Relaxed surfaces of Li2SnTeO6 (Pnn2)

Miller indices refer to the conventional cell with roughly a = 4.9 Å, b = 5.2 Å, c = 8.5 Å. A slab's termination, or an adsorbate's site, needn't be the most stable one. Unless it was free, the lattice is the bulk crystal's, which may come from another functional.

A (010) slab (8 Li, 24 O, 4 Sn and 4 Te atoms), relaxed in r2SCAN:
40
Lattice="4.915 0 0 0 8.5414 0 0 0 25.3362" pbc="T T F"
O 1.473 0.958 7.68
O 4.093 2.924 7.836
O 4.003 8.519 8.123
Te 0.016 1.557 8.748
Li 0.135 4.629 8.769
Sn 2.274 8.066 8.95
Li 2.753 3.257 9.201
O 1.511 6.163 9.455
O 0.981 3.091 9.657
O 0.965 0.467 10.111
O 3.683 1.831 10.299
O 3.57 4.646 10.463
O 3.376 7.485 10.611
Te 2.387 5.973 11.239
Sn 4.821 3.221 11.383
Li 2.393 0.974 11.551
Li 4.816 8.348 11.556
O 1.219 4.652 12.045
O 1.295 7.289 12.23
O 0.917 1.723 12.457
O 3.374 5.993 12.879
O 3.752 3.019 13.106
O 3.676 0.382 13.291
Li 2.359 4.077 13.78
Li 4.851 5.244 13.785
Sn 2.364 7.492 13.953
Te 4.844 1.703 14.097
O 0.918 3.214 14.725
O 1.112 0.375 14.873
O 1.225 6.102 15.037
O 3.422 4.738 15.225
O 3.438 7.362 15.679
O 3.968 1.892 15.881
Li 0.296 7.527 16.135
Sn 4.732 3.795 16.386
Li 2.592 0.358 16.567
Te 2.474 5.827 16.588
O 1.546 4.249 17.213
O 1.635 7.194 17.501
O 3.93 5.228 17.656

A (010) slab (12 Li, 36 O, 6 Sn and 6 Te atoms), relaxed in r2SCAN with the first 26 atoms held:
60
Lattice="4.915 0 0 0 8.5414 0 0 0 30.5444" pbc="T T F"
O 1.307 4.545 12.2
O 1.441 7.287 12.207
O 1.022 1.639 12.348
O 3.48 5.91 12.988
O 3.765 0.275 13.136
O 3.898 3.016 13.129
Te 0 1.577 13.97
Li 2.457 4.001 13.97
Li 0 5.014 13.97
Sn 2.457 7.478 13.97
O 1.15 0.275 14.804
O 1.017 3.016 14.812
O 1.435 5.91 14.952
O 3.893 1.639 15.592
O 3.608 4.545 15.74
O 3.474 7.287 15.733
Li 2.457 0.743 16.574
Sn 0 3.207 16.574
Te 2.457 5.848 16.574
Li 0 8.271 16.574
O 1.307 4.545 17.408
O 1.441 7.287 17.416
O 1.022 1.639 17.556
O 3.48 5.91 18.196
O 3.765 0.275 18.344
O 3.898 3.016 18.337
O 1.554 0.819 7.674
O 4.195 2.819 7.833
O 4.081 8.408 8.14
Te 0.111 1.445 8.748
Li 0.275 4.517 8.722
Sn 2.357 7.914 8.96
Li 2.86 3.155 9.214
O 1.574 6.032 9.529
O 1.086 3.007 9.643
O 1.066 0.357 10.098
O 3.793 1.744 10.3
O 3.639 4.546 10.509
O 3.493 7.325 10.601
Te 2.48 5.868 11.325
Sn 0.016 3.176 11.362
Li 2.491 0.815 11.501
Li 4.898 8.22 11.504
Li 2.441 3.949 19.041
Li 0.033 5.085 19.044
Te 0.022 1.597 19.219
Sn 2.474 7.447 19.182
O 1.035 3.054 19.943
O 1.181 0.275 20.035
O 1.336 6.015 20.245
O 3.523 4.628 20.446
O 3.543 7.278 20.901
O 4.031 1.761 21.016
Li 0.403 7.426 21.33
Sn 4.814 3.644 21.584
Li 2.733 0.247 21.823
Te 2.568 5.715 21.797
O 1.624 4.137 22.404
O 1.738 7.09 22.712
O 4.011 5.089 22.87
